Relaxed structures: amorphous Al75La25 oxide

A learned potential made each cell by melting and quenching, and DFT then relaxed it at 0 K.

A cell of the glass, with its volume free (Al30La10O60), relaxed in r2SCAN+rVV10:
100
Lattice="10.8369 0 0 0 10.8369 0 0 0 10.8369" pbc="T T T"
O 2.007 9.645 0.197
Al 6.829 9.553 0.163
O 1.493 3.045 0.285
O 3.188 5.332 0.29
Al 4.666 6.331 0.32
Al 3.305 3.53 0.432
O 4.96 2.826 0.642
Al 3.7 9.419 0.554
O 6.532 0.397 0.741
O 9.438 3.109 0.71
Al 10.041 6.833 0.792
Al 0.132 3.996 0.855
O 10.516 10.617 0.978
O 3.882 7.762 1.091
O 5.908 5.81 1.426
Al 0.765 9.346 1.445
La 6.9 3.635 1.465
O 3.835 0.069 1.644
Al 7.137 7.126 1.577
O 8.675 6.206 1.703
O 0.408 7.67 1.706
O 7.322 8.924 1.719
Al 5.535 0.556 2.185
O 3.205 3.714 2.358
O 0.536 4.552 2.494
La 2.339 6.413 2.535
O 1.255 1.704 2.711
La 9.726 0.915 2.829
Al 2.468 0.447 2.86
O 6.134 1.972 2.974
O 1.464 9.844 3.016
Al 1.692 3.346 3.155
O 6.989 7.363 3.522
Al 7.23 9.146 3.467
O 5.714 10.117 3.503
O 8.824 9.772 3.675
O 9.147 3.033 3.758
O 6.529 4.688 3.84
O 4.127 6.353 3.963
La 8.964 5.3 4.089
O 3.424 0.794 4.242
Al 5.831 6.24 4.18
La 4.768 3.179 4.357
O 2.166 7.918 4.566
O 2.178 3.754 4.81
O 10.8 0.049 4.923
Al 1.086 9.315 4.857
Al 4.627 10.526 4.862
O 8.242 0.916 5.34
Al 8.858 2.542 5.437
O 0.099 5.7 5.365
Al 3.653 7.362 5.425
Al 9.245 9.952 5.417
O 10.427 8.495 5.497
O 7.351 9.43 5.756
O 5.368 0.883 5.88
Al 1.623 5.01 5.902
O 5.665 6.838 5.865
O 4.148 9.142 5.863
O 8.097 3.908 6.148
O 8.468 6.826 6.18
Al 6.932 0.33 6.323
O 10.368 2.275 6.29
Al 10.24 6.998 6.383
Al 7.031 7.814 6.419
O 2.843 6.162 6.475
O 1.691 10.141 6.488
Al 0.26 0.529 6.65
O 4.917 3.667 6.647
La 3.211 2.295 7.246
O 9.657 10.41 7.244
Al 3.193 9.71 7.342
O 1.478 4.142 7.448
Al 0.116 3.077 7.718
La 6.674 4.727 7.686
O 7.148 0.666 8.005
O 0.987 1.508 8.026
O 0.097 6.582 7.952
O 6.637 8.076 8.103
O 3.689 0.265 8.266
O 3.482 8.291 8.336
Al 8.651 0.01 8.644
O 9.906 3.93 8.835
La 2.443 6.072 8.788
O 8.174 6.015 8.897
Al 5.125 8.09 9.042
Al 9.898 5.832 9.177
O 3.479 2.922 9.428
O 4.812 6.37 9.394
Al 7.96 7.732 9.421
O 9.53 1.271 9.468
La 5.425 1.411 9.656
O 7.204 3.172 9.736
O 8.049 9.591 9.702
Al 8.908 2.845 9.862
O 9.599 7.543 10.126
O 5.081 9.523 10.234
La 1.037 0.923 10.279
O 0.014 5.485 10.736
O 6.698 7.649 10.672
